Relaxed surfaces of CsSc16Te36Hf6 (P2/m)

Miller indices refer to the conventional cell with roughly a = 7.1 Å, b = 12.2 Å, c = 22.8 Å, beta = 90.2°. A slab's termination, or an adsorbate's site, needn't be the most stable one. Unless it was free, the lattice is the bulk crystal's, which may come from another functional.

A (021) slab (2 Cs, 12 Hf, 32 Sc and 72 Te atoms), relaxed in r2SCAN+rVV10 with the first 57 atoms held:
118
Lattice="7.0794 0 0 0.145 46.9705 0 0 0 30.7271" pbc="T T F"
Sc 2.357 11.853 12.586
Te 6.019 19.57 12.588
Hf 5.953 35.381 12.627
Te 2.51 43.027 12.637
Te 5.879 3.1 12.864
Te 2.404 26.593 12.862
Te 7.048 10.199 13.061
Te 3.612 33.685 13.055
Sc 1.211 1.608 13.266
Sc 4.779 25.074 13.271
Te 0.121 23.381 13.728
Te 3.649 46.864 13.729
Te 1.243 30.453 13.947
Te 4.708 6.958 13.96
Te 1.133 13.98 14.096
Te 4.787 37.514 14.124
Sc 4.847 21.652 14.195
Hf 1.302 45.092 14.207
Sc 3.612 28.788 14.347
Sc 7.079 5.304 14.35
Hf 5.88 12.415 14.55
Te 2.441 20.113 14.61
Sc 2.43 35.883 14.608
Te 6.048 43.568 14.618
Te 2.371 3.678 14.845
Te 5.981 27.149 14.839
Te 3.54 10.734 15.033
Te 7.12 34.215 15.029
Cs 7.116 17.32 15.364
Te 0.032 0.425 15.698
Te 3.612 23.907 15.694
Te 1.171 7.491 15.888
Te 4.781 30.962 15.882
Te 4.711 14.527 16.117
Te 1.249 38.043 16.109
Sc 4.867 45.728 16.119
Hf 1.272 22.226 16.177
Sc 3.54 5.852 16.381
Sc 7.152 29.336 16.377
Sc 2.305 12.988 16.532
Hf 5.995 36.519 16.52
Te 6.019 20.661 16.631
Te 2.51 44.097 16.603
Te 5.909 4.188 16.78
Te 2.444 27.682 16.767
Te 7.03 11.259 16.999
Te 3.648 34.747 16.998
Sc 2.373 9.566 17.456
Sc 5.941 33.032 17.461
Te 3.54 0.955 17.672
Te 0.104 24.441 17.666
Te 4.748 8.047 17.865
Te 1.273 31.54 17.863
Te 1.133 15.07 18.139
Sc 4.795 22.788 18.141
Te 4.787 38.584 18.09
Hf 1.344 46.23 18.1
Te 0.887 35.315 7.925
Te 4.567 12.185 8.146
Sc 2.312 10.88 9.041
Te 3.655 32.646 8.989
Te 0.042 9.177 9.139
Cs 0.445 38.846 9.241
Hf 5.843 34.317 9.255
Te 4.876 5.768 9.9
Te 1.418 29.265 9.903
Te 1.091 13.042 10.232
Te 4.628 36.563 10.25
Hf 5.833 11.42 10.47
Sc 2.304 34.798 10.52
Sc 3.679 27.835 10.74
Te 2.272 2.658 10.772
Sc 0.068 4.375 10.762
Te 5.878 26.101 10.795
Te 3.578 9.609 11.166
Te 7.132 33.033 11.277
Sc 5.943 7.942 11.46
Sc 2.536 31.414 11.473
Te 3.445 22.697 11.744
Te 7.123 46.307 11.873
Te 1.301 6.531 12.013
Te 4.927 29.991 11.986
Te 4.713 13.491 12.217
Te 1.219 36.925 12.19
Sc 3.576 4.761 12.332
Sc 0.108 28.239 12.327
Hf 1.171 21.217 12.516
Sc 4.776 44.692 12.492
Hf 5.981 13.424 18.212
Sc 2.529 36.937 18.252
Sc 7.043 6.405 18.397
Sc 3.576 29.883 18.397
Te 2.44 21.148 18.507
Te 6.086 44.719 18.575
Te 2.229 4.66 18.734
Te 5.853 28.112 18.715
Te 0.172 35.289 18.839
Te 3.707 11.944 18.981
Sc 4.609 3.213 19.255
Sc 1.209 26.701 19.268
Te 0.022 1.619 19.452
Te 3.574 25.029 19.562
Te 1.275 8.545 19.929
Sc 3.475 6.81 19.991
Sc 7.085 30.27 19.97
Te 4.878 31.978 19.953
Hf 1.318 23.219 20.257
Sc 5.008 46.787 20.272
Te 6.059 21.597 20.494
Te 2.57 45.151 20.509
Te 5.741 5.382 20.807
Te 2.278 28.869 20.825
Hf 1.303 0.428 21.548
Te 7.111 25.461 21.586
Te 3.519 2.085 21.731
Sc 4.839 23.758 21.69
Te 2.584 22.446 22.576
Te 6.382 46.493 22.848
